Relaxed structures from a DFT study of these cases:
- Al on Ga's site with added H near the interface of amorphous Al2O3 on amorphous InGaZnO4
- Al on Ga's site near the interface of amorphous Al2O3 on amorphous InGaZnO4

They can include metastable forms and reference structures, such as a clean host or a free molecule. Learned potentials proposed many of the starting structures, and made any amorphous part.

A periodic cell (Al53Ga19HIn20O158Zn20, net moment 1 μB), relaxed in r2SCAN:
271
Lattice="11 0 0 0 11 0 0 0 25.6374" pbc="T T T"
O 7.589 9.488 0.199
O 0.293 9.918 0.228
Ga 8.305 3.766 0.316
In 2.578 3.947 0.495
O 5.709 7.183 0.642
Zn 6.992 0.264 0.705
Zn 3.573 0.535 0.686
In 9.421 9.091 1.046
Ga 5.697 5.297 1.075
O 8.973 5.34 1.096
In 3.582 7.513 1.08
O 1.396 7.722 1.132
O 5.854 3.229 1.16
In 10.957 6.147 1.187
O 3.843 5.386 1.307
O 3.092 2.199 1.636
O 9.09 2.667 1.596
Zn 10.992 2.891 1.643
O 3.343 9.806 1.588
O 0.412 0.968 1.735
Zn 1.465 9.644 1.846
O 0.942 4.465 2.171
O 5.813 0.289 2.334
O 8.774 10.629 2.417
O 9.631 7.556 2.532
Ga 5.777 2.122 2.562
O 6.387 5.548 2.858
Zn 8.44 5.824 2.96
Ga 10.349 0.31 3.073
O 4.286 7.69 3.087
Ga 2.826 2.026 3.432
Zn 8.84 2.884 3.499
O 0.374 9.73 3.484
In 4.26 9.874 3.49
O 1.015 6.707 3.688
O 7.145 2.101 3.802
O 4.576 2.692 3.879
Zn 4.963 4.706 3.966
Ga 1.31 4.864 3.975
Ga 10.712 7.984 3.981
In 7.361 10.926 4.109
O 2.895 0.36 4.153
Zn 2.84 7.114 4.243
O 9.356 4.553 4.25
In 6.024 7.318 4.294
O 1.605 2.997 4.352
O 10.079 1.472 4.47
O 6.017 9.386 4.451
O 3.178 5.188 4.567
O 7.928 6.886 4.984
Zn 1.575 10.198 5.021
O 2.92 8.827 5.106
O 8.753 10.053 5.444
Ga 5.696 2.43 5.484
O 6.148 4.238 5.524
Zn 0.094 2.95 5.652
O 10.649 8.126 5.788
O 6.576 0.905 5.917
O 0.822 4.901 5.895
In 8.268 4.976 5.959
O 5.046 6.81 6.121
In 2.766 4.058 6.395
In 9.735 0.543 6.467
O 4.119 2.333 6.574
In 8.642 8.237 6.573
O 0.796 10.748 6.715
Zn 0.251 6.512 6.754
In 3.822 8.257 6.909
Zn 2.695 0.927 7.05
O 9.695 2.626 7.024
O 1.467 2.525 7.164
Zn 5.623 5.349 7.34
O 4.136 10.383 7.272
O 9.363 6.301 7.395
O 1.71 7.649 7.613
In 6.31 10.832 7.634
O 7.402 4.406 7.789
O 6.993 8.834 7.757
Ga 0.754 9.258 7.844
O 8.39 0.405 8.132
O 3.973 4.489 8.069
In 8.056 2.539 8.506
Ga 4.364 2.676 8.538
O 6.029 1.83 8.645
O 10.069 9.03 8.62
In 0.212 3.041 8.78
Zn 8.501 5.501 9.026
O 4.153 8.299 9.015
O 3.263 1.154 9.077
Ga 3.798 10.203 9.146
O 5.904 6.059 9.247
O 1.899 9.761 9.288
O 10.872 1.144 9.606
O 9.413 3.81 9.646
Zn 2.214 7.617 9.601
In 6.267 8.088 9.553
O 5.559 10.36 9.931
O 1.672 3.868 10.003
In 9.293 10.899 9.983
Zn 1.582 0.506 10.079
Ga 9.948 7.884 10.133
O 8.267 7.049 10.249
Ga 4.645 5.239 10.292
O 4.534 3.353 10.396
O 0.458 6.916 10.391
Zn 6.065 1.366 10.581
O 8.019 1.518 10.589
O 3.167 6.359 10.746
Ga 2.846 2.973 11.179
O 9.709 9.344 11.311
In 1.195 5.309 11.586
O 2.188 1.343 11.685
In 9.208 2.842 11.683
O 3.233 9.234 11.705
Zn 4.867 10.277 11.91
O 5.41 5.91 11.995
Zn 7.503 6.251 11.982
Ga 4.161 7.436 12
O 5.252 1.095 12.302
O 10.964 3.657 12.258
O 5.738 8.517 12.263
O 8.107 4.501 12.414
O 2.824 4.194 12.532
O 10.117 1.056 12.763
Ga 0.941 1.239 13.024
Ga 9.732 8.926 13.108
O 8.18 7.809 13.268
Ga 2.241 9.097 13.274
Zn 4.363 4.811 13.409
O 0.496 8.278 13.416
O 3.158 7.338 13.518
O 0.598 5.593 13.645
Ga 5.932 1.942 13.745
O 7.774 2.121 13.834
Al 6.615 8.39 13.819
O 1.555 10.73 13.909
O 5.857 3.761 14.017
Al 0.067 3.973 14.043
Al 7.742 4.004 14.066
O 0.98 2.478 14.343
H 5.179 9.951 14.448
O 6.154 10.097 14.388
Al 0.649 6.979 14.63
O 9.457 9.94 14.603
In 9.373 1.081 14.796
O 9.446 3.779 14.842
O 7.455 5.542 15.044
O 3.235 9.271 15.06
O 5.755 7.596 15.223
O 4.122 5.695 15.317
Al 3.625 7.498 15.318
O 5.355 1.435 15.479
O 10.202 7.238 15.588
Al 2.005 10.427 15.644
O 3.079 3.403 15.825
Al 5.817 5.696 15.831
O 1.962 6.793 15.761
Al 6.262 0.018 15.997
Al 8.649 6.485 16.023
Al 1.421 2.513 16.085
O 0.676 4.261 16.082
Al 2.445 5.052 16.073
Al 9.837 8.977 16.059
O 7.945 0.307 16.317
O 2.271 0.995 16.311
O 0.5 9.65 16.348
Al 4.596 2.786 16.439
O 8.187 8.236 16.362
O 10.554 1.875 16.503
Al 9.848 3.591 16.668
O 5.746 4.115 16.788
O 5.533 9.718 16.892
Al 6.527 8.192 16.966
O 8.953 5.163 17.189
O 8.094 2.839 17.25
O 3.955 7.639 17.292
O 6.655 6.377 17.38
Al 7.294 4.358 17.617
O 2.74 10.151 17.679
Al 7.975 1.208 17.841
O 2.536 5.201 17.848
O 4.295 1.954 17.949
Al 4.17 9.266 17.892
O 1.562 2.584 18.067
Al 0.992 9.588 18.07
Al 2.646 1.051 18.153
Al 2.728 6.86 18.343
O 10.344 3.526 18.504
O 10.196 9.109 18.55
O 6.497 0.553 18.584
Al 1.173 4.308 18.646
O 1.388 7.96 18.569
Al 10.921 1.804 18.658
O 6.777 8.48 18.739
O 0.895 0.209 18.828
O 9.361 0.851 18.833
O 0.144 5.759 18.89
Al 9.484 5.053 19.22
Al 7.23 6.772 19.175
O 7.491 4.752 19.335
O 8.967 6.838 19.348
Al 10.713 7.447 19.282
Al 5.131 1.516 19.474
O 4.563 9.325 19.65
Al 9.5 10.304 19.673
Al 6.395 9.947 19.8
O 3.355 0.871 19.89
O 3.47 6.736 19.95
O 1.891 4.248 20.349
O 6.017 2.796 20.45
O 5.961 6.38 20.361
O 0.479 1.92 20.455
O 8.005 10.184 20.51
Al 0.997 0.201 20.726
O 5.598 0.345 20.849
Al 6.169 4.616 20.795
Al 4.86 7.751 20.763
O 9.796 4.705 20.946
O 2.081 9.755 20.851
O 0.126 7.48 21.008
Al 3.771 10.46 20.959
Al 2.966 5.473 21.067
O 10.468 10.367 21.094
Al 1.318 3.006 21.489
O 6.223 8.773 21.458
O 4.394 4.562 21.626
Al 6.62 1.651 21.825
Al 0.076 5.786 21.823
Al 1.678 8.176 21.783
O 3.63 8.253 22.014
Al 7.607 9.617 22.143
O 1.846 6.285 22.164
O 8.286 2.339 22.253
O 7.207 4.854 22.299
Al 8.89 4.199 22.395
O 1.026 0.471 22.538
O 2.713 2.458 22.498
O 0.462 3.988 22.647
O 3.894 10.94 22.756
Al 4.161 3.372 22.92
Al 10.628 10.247 22.884
O 6.988 0.098 22.999
O 9.077 9.082 22.992
O 5.628 2.402 23.121
O 9.795 5.945 23.087
Al 2.494 0.859 23.314
O 0.783 8.86 23.278
O 5.037 6.431 23.572
Al 4.157 7.9 23.642
Al 6.594 5.76 23.707
Al 9.29 7.466 23.768
Al 5.365 10.824 23.758
Al 8.733 1.74 23.88
O 10.019 0.54 24.185
O 9.331 3.551 24.203
O 7.588 7.17 24.186
O 5.369 9.116 24.249
Al 0.115 3.948 24.341
O 4.072 3.479 24.682
O 2.838 8.037 24.764
O 2.171 0.54 24.971
Al 5.727 2.642 25.019
Al 1.055 8.392 25.018
O 6.709 4.61 25.089
O 5.212 0.815 25.23
O 7.518 1.955 25.175
O 1.002 5.167 25.219
O 10.278 7.666 25.228
Al 6.572 8.225 25.204
O 0.604 2.583 25.342
Al 0.464 0.75 25.507

A periodic cell (Al53Ga19HIn20O158Zn20, net moment 1 μB), relaxed in r2SCAN:
271
Lattice="11 0 0 0 11 0 0 0 25.6374" pbc="T T T"
O 7.577 9.479 0.206
O 0.279 9.91 0.23
Ga 8.298 3.753 0.303
In 2.573 3.947 0.492
O 5.709 7.18 0.648
Zn 6.964 0.249 0.705
Zn 3.549 0.537 0.685
In 9.41 9.085 1.047
Ga 5.693 5.295 1.072
O 8.976 5.33 1.074
In 3.585 7.519 1.079
O 1.393 7.716 1.126
O 5.841 3.224 1.167
In 10.953 6.143 1.168
O 3.839 5.387 1.307
O 3.078 2.199 1.646
O 9.074 2.666 1.602
Zn 10.978 2.89 1.629
O 3.331 9.817 1.61
O 0.398 0.967 1.728
Zn 1.453 9.633 1.842
O 0.934 4.463 2.168
O 5.815 0.291 2.357
O 8.765 10.616 2.437
O 9.618 7.547 2.537
Ga 5.784 2.124 2.573
O 6.402 5.553 2.857
Zn 8.446 5.811 2.932
Ga 10.342 0.312 3.068
O 4.304 7.701 3.087
Ga 2.833 2.034 3.442
Zn 8.843 2.89 3.504
O 0.365 9.732 3.48
In 4.256 9.886 3.508
O 1.018 6.727 3.679
O 7.146 2.111 3.826
O 4.585 2.705 3.891
Zn 4.99 4.714 3.972
Ga 1.308 4.889 3.958
Ga 10.698 7.987 3.985
In 7.358 10.923 4.125
O 2.898 0.383 4.201
O 9.38 4.567 4.232
Zn 2.845 7.132 4.226
In 6.046 7.327 4.296
O 1.635 3.028 4.379
O 10.094 1.484 4.464
O 3.198 5.214 4.548
O 6.011 9.389 4.473
O 7.937 6.906 5.035
Zn 1.558 10.188 5.016
O 2.917 8.833 5.105
Ga 5.731 2.447 5.486
O 6.183 4.254 5.54
O 8.741 10.069 5.484
Zn 0.095 2.992 5.651
O 10.667 8.165 5.791
O 6.556 0.896 5.928
O 0.834 4.947 5.882
In 8.344 4.995 5.971
O 5.07 6.843 6.141
In 2.767 4.076 6.337
In 9.741 0.582 6.459
O 4.127 2.398 6.578
In 8.658 8.255 6.619
O 0.81 10.787 6.717
Zn 0.307 6.566 6.76
In 3.834 8.293 6.911
Zn 2.687 0.951 6.991
O 9.681 2.686 6.992
O 1.475 2.581 7.173
O 4.133 10.419 7.227
Zn 5.735 5.422 7.313
O 9.434 6.326 7.404
O 1.737 7.695 7.649
In 6.349 10.842 7.668
O 7.442 4.494 7.813
O 7.043 8.845 7.874
Ga 0.778 9.303 7.856
O 3.997 4.569 8.033
O 8.427 0.45 8.137
In 8.098 2.595 8.509
Ga 4.374 2.655 8.512
O 6.074 1.922 8.603
O 10.109 9.067 8.657
In 0.272 3.106 8.812
O 3.24 1.194 9.024
Zn 8.586 5.543 9.038
O 4.161 8.364 9.019
Ga 3.808 10.274 9.097
O 1.912 9.822 9.308
O 5.884 6.095 9.376
O 10.893 1.213 9.634
O 9.469 3.845 9.652
Zn 2.252 7.754 9.686
In 6.264 8.137 9.682
Ga 4.339 5.231 9.803
O 5.548 10.518 9.825
O 1.747 3.972 10.026
In 9.331 10.926 9.986
Zn 1.607 0.571 10.093
Ga 10.01 7.927 10.179
O 4.497 3.417 10.327
O 8.359 7.046 10.271
Zn 6.104 1.412 10.537
O 0.546 6.987 10.459
O 8.051 1.548 10.572
O 3.289 6.407 10.772
Ga 2.891 3.033 11.245
O 9.727 9.382 11.343
O 2.207 1.402 11.699
In 9.257 2.829 11.694
In 1.207 5.346 11.651
O 3.253 9.27 11.744
O 5.841 8.648 11.823
Zn 4.876 10.369 11.9
Zn 7.707 6.245 12.011
Ga 4.229 7.509 11.986
O 5.209 1.206 12.22
O 0.016 3.653 12.269
O 8.142 4.469 12.41
O 2.904 4.295 12.558
O 10.129 1.058 12.769
O 5.704 6.443 12.777
Ga 0.955 1.231 13.037
Ga 9.69 8.941 13.148
O 8.165 7.817 13.252
Ga 2.224 9.073 13.287
Zn 4.432 4.976 13.422
O 0.472 8.27 13.439
O 3.189 7.357 13.503
Al 6.426 8.025 13.582
Ga 5.895 1.999 13.687
O 0.555 5.597 13.668
O 7.746 2.108 13.792
O 1.569 10.72 13.908
O 5.864 3.8 13.986
Al 0.078 3.958 14.077
Al 7.745 3.995 14.066
O 5.908 9.89 14.197
O 1.01 2.471 14.345
H 4.961 9.696 14.436
Al 0.618 6.978 14.666
O 9.486 9.944 14.655
In 9.335 1.077 14.792
O 9.443 3.711 14.837
O 7.484 5.518 15.062
O 3.234 9.248 15.076
Al 3.629 7.473 15.346
O 5.735 7.55 15.273
O 5.298 1.39 15.374
O 4.103 5.673 15.365
O 10.188 7.216 15.637
Al 2.002 10.407 15.649
Al 6.181 10.902 15.743
O 3.074 3.378 15.845
Al 5.821 5.671 15.824
O 1.958 6.775 15.754
Al 1.425 2.492 16.092
O 0.667 4.239 16.068
Al 2.449 5.031 16.083
Al 8.626 6.476 16.085
Al 9.837 8.958 16.114
O 7.816 0.291 16.215
O 2.27 0.971 16.315
Al 4.594 2.732 16.416
O 8.194 8.227 16.416
O 0.522 9.612 16.354
O 10.553 1.843 16.497
Al 9.83 3.548 16.673
O 5.748 4.067 16.761
O 5.526 9.721 16.844
Al 6.511 8.181 16.933
O 8.08 2.784 17.238
O 8.947 5.114 17.204
O 3.944 7.632 17.31
O 6.672 6.341 17.376
Al 7.283 4.306 17.615
O 2.746 10.134 17.697
Al 7.902 1.131 17.778
O 4.308 1.905 17.933
O 2.513 5.186 17.857
Al 4.191 9.264 17.887
O 1.553 2.558 18.064
Al 1.004 9.559 18.074
Al 2.646 1.028 18.153
Al 2.725 6.843 18.354
O 10.33 3.488 18.503
O 10.184 9.076 18.517
O 6.491 0.506 18.645
Al 10.893 1.762 18.628
O 1.376 7.929 18.582
Al 1.157 4.278 18.653
O 6.724 8.458 18.725
O 0.878 0.181 18.823
O 9.327 0.785 18.751
O 0.123 5.726 18.897
Al 9.46 5.022 19.213
Al 7.206 6.755 19.157
O 7.473 4.71 19.333
O 8.945 6.813 19.332
Al 10.695 7.417 19.273
Al 5.124 1.485 19.478
Al 9.481 10.271 19.647
O 4.55 9.316 19.657
Al 6.383 9.934 19.799
O 3.343 0.861 19.894
O 3.462 6.713 19.959
O 0.45 1.895 20.441
O 1.881 4.22 20.352
O 5.951 6.357 20.356
O 5.992 2.775 20.457
O 7.997 10.14 20.508
Al 0.977 0.181 20.715
Al 6.157 4.595 20.79
Al 4.851 7.733 20.759
O 5.575 0.324 20.881
O 9.772 4.689 20.944
O 2.066 9.74 20.85
O 0.103 7.463 21.003
Al 3.758 10.445 20.963
Al 2.951 5.45 21.071
O 10.449 10.345 21.075
Al 1.295 2.976 21.481
O 6.209 8.748 21.468
O 4.381 4.546 21.637
Al 6.601 1.633 21.824
Al 0.056 5.767 21.813
Al 1.663 8.157 21.774
O 3.615 8.236 22.011
Al 7.594 9.594 22.143
O 8.266 2.321 22.249
O 1.825 6.266 22.159
O 7.19 4.835 22.302
Al 8.872 4.174 22.39
O 1.002 0.456 22.53
O 2.693 2.437 22.499
O 0.441 3.963 22.637
O 3.871 10.918 22.767
Al 4.144 3.347 22.919
Al 10.609 10.228 22.869
O 6.989 0.084 23.009
O 9.067 9.065 22.992
O 5.61 2.373 23.129
O 9.79 5.926 23.093
Al 2.47 0.839 23.31
O 0.77 8.847 23.273
O 5.027 6.428 23.587
Al 4.15 7.899 23.637
Al 6.581 5.749 23.704
Al 9.284 7.449 23.766
Al 5.354 10.821 23.756
Al 8.706 1.712 23.874
O 10.001 0.522 24.181
O 9.313 3.531 24.198
O 7.582 7.157 24.186
Al 0.098 3.937 24.331
O 5.364 9.112 24.25
O 4.06 3.465 24.684
O 2.835 8.046 24.767
O 2.15 0.531 24.97
Al 5.714 2.63 25.024
Al 1.049 8.39 25.012
O 6.696 4.601 25.09
O 5.199 0.8 25.241
O 7.503 1.943 25.179
O 0.997 5.151 25.21
O 10.271 7.658 25.229
Al 6.566 8.216 25.198
O 0.583 2.575 25.338
Al 0.442 0.742 25.5

A periodic cell (Al53Ga19HIn20O158Zn20, net moment 1 μB), relaxed in r2SCAN:
271
Lattice="11 0 0 0 11 0 0 0 25.6374" pbc="T T T"
O 7.591 9.49 0.201
O 0.29 9.918 0.23
Ga 8.306 3.769 0.317
In 2.577 3.949 0.497
O 5.708 7.187 0.646
Zn 6.988 0.264 0.705
Zn 3.566 0.536 0.679
Ga 5.696 5.3 1.08
O 8.97 5.345 1.098
In 3.578 7.514 1.082
O 1.393 7.722 1.131
In 9.42 9.089 1.052
O 5.855 3.229 1.167
In 10.954 6.147 1.183
O 3.842 5.388 1.308
O 3.087 2.2 1.634
O 9.088 2.672 1.603
Zn 10.991 2.892 1.644
O 3.34 9.808 1.585
O 0.406 0.968 1.736
Zn 1.462 9.641 1.851
O 0.938 4.471 2.175
O 5.816 0.289 2.339
O 8.775 10.624 2.428
O 9.634 7.555 2.54
Ga 5.782 2.122 2.57
O 6.384 5.548 2.865
Zn 8.44 5.825 2.967
Ga 10.35 0.308 3.079
O 4.277 7.691 3.093
Ga 2.827 2.026 3.431
Zn 8.838 2.885 3.506
O 0.378 9.731 3.495
In 4.259 9.874 3.487
O 1.019 6.713 3.708
O 7.146 2.096 3.817
O 4.576 2.689 3.884
Zn 4.964 4.702 3.977
Ga 1.312 4.868 3.979
Ga 10.712 7.988 3.993
O 2.895 0.359 4.147
In 7.357 10.92 4.117
O 9.347 4.554 4.26
Zn 2.842 7.12 4.269
In 6.017 7.315 4.3
O 1.608 2.999 4.354
O 10.08 1.471 4.476
O 6.011 9.381 4.454
O 3.179 5.19 4.576
O 7.919 6.884 4.997
Zn 1.582 10.209 5.032
O 2.927 8.837 5.128
Ga 5.692 2.423 5.494
O 6.144 4.231 5.538
O 8.745 10.049 5.454
Zn 0.097 2.943 5.652
O 10.637 8.124 5.802
O 6.546 0.883 5.924
O 0.819 4.894 5.902
In 8.259 4.973 5.972
O 5.043 6.816 6.135
In 2.764 4.053 6.399
In 9.727 0.543 6.471
O 4.114 2.333 6.589
In 8.625 8.233 6.586
O 0.784 10.744 6.724
Zn 0.238 6.505 6.755
In 3.834 8.274 6.93
O 9.687 2.635 7.025
Zn 2.704 0.916 7.093
O 1.466 2.515 7.173
O 4.119 10.383 7.34
Zn 5.62 5.366 7.361
O 9.356 6.299 7.409
O 1.703 7.64 7.616
In 6.292 10.828 7.659
O 7.391 4.415 7.809
O 6.988 8.83 7.789
Ga 0.744 9.249 7.847
O 8.38 0.412 8.132
O 3.967 4.501 8.076
In 8.053 2.545 8.518
Ga 4.365 2.686 8.546
O 6.029 1.84 8.649
O 10.064 9.031 8.645
In 0.196 3.05 8.77
Zn 8.489 5.509 9.046
O 4.147 8.279 9.039
O 3.271 1.165 9.116
Ga 3.792 10.174 9.241
O 5.901 6.077 9.279
O 1.874 9.759 9.296
O 10.846 1.163 9.617
Zn 2.211 7.579 9.578
In 6.269 8.11 9.609
O 9.409 3.815 9.663
O 5.586 10.356 9.943
Zn 1.563 0.528 10.04
O 1.663 3.854 10.008
In 9.285 10.887 9.974
Ga 9.945 7.889 10.162
Ga 4.637 5.245 10.3
O 8.268 7.054 10.273
O 4.528 3.37 10.398
O 0.458 6.917 10.412
Zn 6.064 1.343 10.568
O 8.02 1.508 10.6
O 3.15 6.362 10.787
Ga 2.853 2.949 11.172
O 9.697 9.353 11.337
In 1.169 5.272 11.575
O 3.295 9.298 11.592
O 2.171 1.326 11.673
In 9.203 2.824 11.701
O 5.382 5.888 12.028
Zn 7.507 6.27 12.016
Ga 4.184 7.437 11.991
O 5.79 8.459 12.137
Zn 4.997 10.28 12.056
O 5.206 1.157 12.269
O 10.962 3.627 12.296
O 8.124 4.517 12.41
O 2.813 4.164 12.537
O 10.141 0.998 12.789
Ga 0.951 1.235 13.019
Ga 2.105 9.101 12.979
Ga 9.674 8.95 13.145
O 8.164 7.817 13.293
O 0.464 8.265 13.348
Zn 4.387 4.725 13.38
O 3.201 7.607 13.543
O 0.639 5.594 13.643
Ga 5.965 1.923 13.716
O 7.812 2.127 13.782
Al 6.591 8.474 13.784
O 1.685 10.678 13.862
O 5.891 3.745 14.025
Al 0.102 3.969 14.078
Al 7.763 4.007 14.057
O 6.253 10.14 14.191
O 1.002 2.444 14.355
Al 0.671 6.997 14.612
O 9.565 9.925 14.685
In 9.364 1.06 14.806
O 9.46 3.776 14.849
H 4.171 9.794 14.887
O 7.476 5.549 15.026
O 5.742 7.613 15.195
O 4.138 5.698 15.26
Al 3.702 7.492 15.335
O 3.41 9.367 15.31
O 5.363 1.413 15.435
O 10.249 7.233 15.605
Al 1.99 10.463 15.615
O 2.014 6.838 15.718
O 3.108 3.406 15.825
Al 5.838 5.691 15.801
Al 6.292 10.93 15.753
O 0.709 4.271 16.035
Al 2.47 5.064 16.049
Al 8.677 6.482 16
Al 1.449 2.524 16.093
Al 9.89 8.958 16.167
O 7.918 0.32 16.279
O 2.29 0.993 16.311
O 0.609 9.603 16.338
Al 4.629 2.758 16.417
O 8.222 8.214 16.372
O 10.573 1.879 16.509
Al 9.827 3.574 16.671
O 5.754 4.114 16.763
O 5.601 9.739 16.847
Al 6.561 8.2 16.953
O 8.953 5.16 17.177
O 8.089 2.834 17.251
O 3.984 7.653 17.3
O 6.647 6.379 17.363
Al 7.292 4.361 17.61
Al 7.933 1.186 17.815
O 2.538 5.226 17.825
O 2.797 10.187 17.767
O 4.321 1.954 17.945
Al 4.24 9.299 17.873
O 1.579 2.594 18.055
Al 1.07 9.598 18.076
Al 2.677 1.063 18.167
Al 2.76 6.874 18.35
O 10.198 9.112 18.438
O 10.352 3.53 18.489
O 6.511 0.546 18.648
Al 10.915 1.802 18.629
Al 1.186 4.316 18.641
O 1.404 7.959 18.569
O 6.78 8.486 18.73
O 0.89 0.214 18.812
O 9.352 0.839 18.786
O 0.148 5.76 18.866
Al 9.486 5.059 19.206
Al 7.232 6.777 19.162
O 7.496 4.763 19.325
O 8.975 6.85 19.323
Al 10.723 7.445 19.252
Al 5.147 1.523 19.484
Al 9.508 10.297 19.627
O 4.589 9.339 19.651
Al 6.411 9.964 19.802
O 3.362 0.907 19.91
O 3.485 6.738 19.955
O 1.897 4.256 20.342
O 0.477 1.926 20.434
O 5.972 6.388 20.36
O 6.025 2.809 20.455
O 8.03 10.166 20.502
Al 1.003 0.208 20.708
Al 6.173 4.626 20.799
Al 4.875 7.764 20.765
O 2.095 9.765 20.835
O 5.598 0.355 20.878
O 9.796 4.719 20.933
O 0.134 7.491 20.98
Al 3.785 10.478 20.957
Al 2.971 5.479 21.072
O 10.485 10.345 21.051
Al 1.313 3.009 21.478
O 6.234 8.78 21.466
O 4.396 4.567 21.632
Al 6.625 1.663 21.83
Al 0.073 5.8 21.81
Al 1.685 8.186 21.771
O 3.633 8.256 22.011
Al 7.619 9.624 22.14
O 8.291 2.346 22.25
O 1.841 6.292 22.156
O 7.212 4.861 22.301
Al 8.899 4.207 22.39
O 1.019 0.476 22.518
O 2.705 2.465 22.499
O 0.449 3.987 22.637
O 3.889 10.943 22.761
Al 4.159 3.372 22.922
Al 10.63 10.246 22.86
O 7.003 0.105 23.005
O 9.088 9.085 22.984
O 5.629 2.406 23.125
O 9.796 5.957 23.074
Al 2.485 0.861 23.306
O 0.788 8.866 23.268
O 5.041 6.439 23.573
Al 4.158 7.908 23.642
Al 6.595 5.764 23.71
Al 9.29 7.471 23.767
Al 5.369 10.832 23.754
Al 8.731 1.74 23.878
O 10.021 0.541 24.172
O 9.33 3.558 24.203
O 7.59 7.175 24.189
Al 0.116 3.944 24.337
O 5.37 9.124 24.251
O 4.071 3.48 24.684
O 2.837 8.04 24.763
O 2.161 0.539 24.963
Al 5.727 2.646 25.024
Al 1.055 8.397 25.013
O 6.705 4.613 25.093
O 5.212 0.818 25.231
O 7.52 1.959 25.177
O 1.002 5.163 25.216
O 10.28 7.668 25.225
Al 6.571 8.229 25.206
O 0.598 2.582 25.342
Al 0.457 0.748 25.505
